Relaxed point defects in CdO (Fm-3m)

Each is one defect in a periodic cell, named by the atoms that it adds and removes. Nearby atoms may have rearranged, and its site needn't be the most stable one. Unless it was free, the lattice is the bulk crystal's, which may come from another functional.

One Cd vacancy (Cd26O27), relaxed in r2SCAN:
53
Lattice="7.0588 0 -7.0588 -7.0588 -7.0588 0 0 7.0588 -7.0588" pbc="T T T"
O 2.357 2.357 -11.76
O 4.702 4.702 -11.76
O 0 0 -11.612
Cd -2.35 -2.35 -9.409
O 0 -2.368 -9.426
Cd 2.35 -2.35 -9.409
O -2.368 0 -9.426
Cd 0 0 -9.397
O 2.368 0 -9.426
Cd -2.35 2.35 -9.409
O 0 2.368 -9.426
Cd 2.35 2.35 -9.409
O 4.702 2.357 -9.416
O 2.357 4.702 -9.416
O 0 -4.553 -7.059
O -2.368 -2.368 -7.059
O 2.368 -2.368 -7.059
Cd 0 -2.338 -7.059
O -4.553 0 -7.059
Cd -2.338 0 -7.059
O 0 0 -7.059
Cd 2.338 0 -7.059
O 4.553 0 -7.059
Cd 0 2.338 -7.059
Cd 4.755 2.304 -7.059
O -2.368 2.368 -7.059
O 2.368 2.368 -7.059
O 0 4.553 -7.059
Cd 2.304 4.755 -7.059
Cd 0 -4.755 -4.755
Cd -4.755 0 -4.755
Cd 4.755 0 -4.755
Cd 0 4.755 -4.755
O -2.357 -4.702 -4.702
O -4.702 -2.357 -4.702
Cd -2.35 -2.35 -4.708
O 0 -2.368 -4.691
Cd 2.35 -2.35 -4.708
O -2.368 0 -4.691
Cd 0 0 -4.721
O 2.368 0 -4.691
Cd -2.35 2.35 -4.708
O 0 2.368 -4.691
Cd 2.35 2.35 -4.708
O 0 0 -2.506
O -4.702 -4.702 -2.357
O -2.357 -2.357 -2.357
Cd 0 -2.304 -2.304
Cd -2.304 0 -2.304
Cd 2.304 0 -2.304
Cd 0 2.304 -2.304
Cd -4.755 -4.755 0
Cd -2.304 -2.304 0
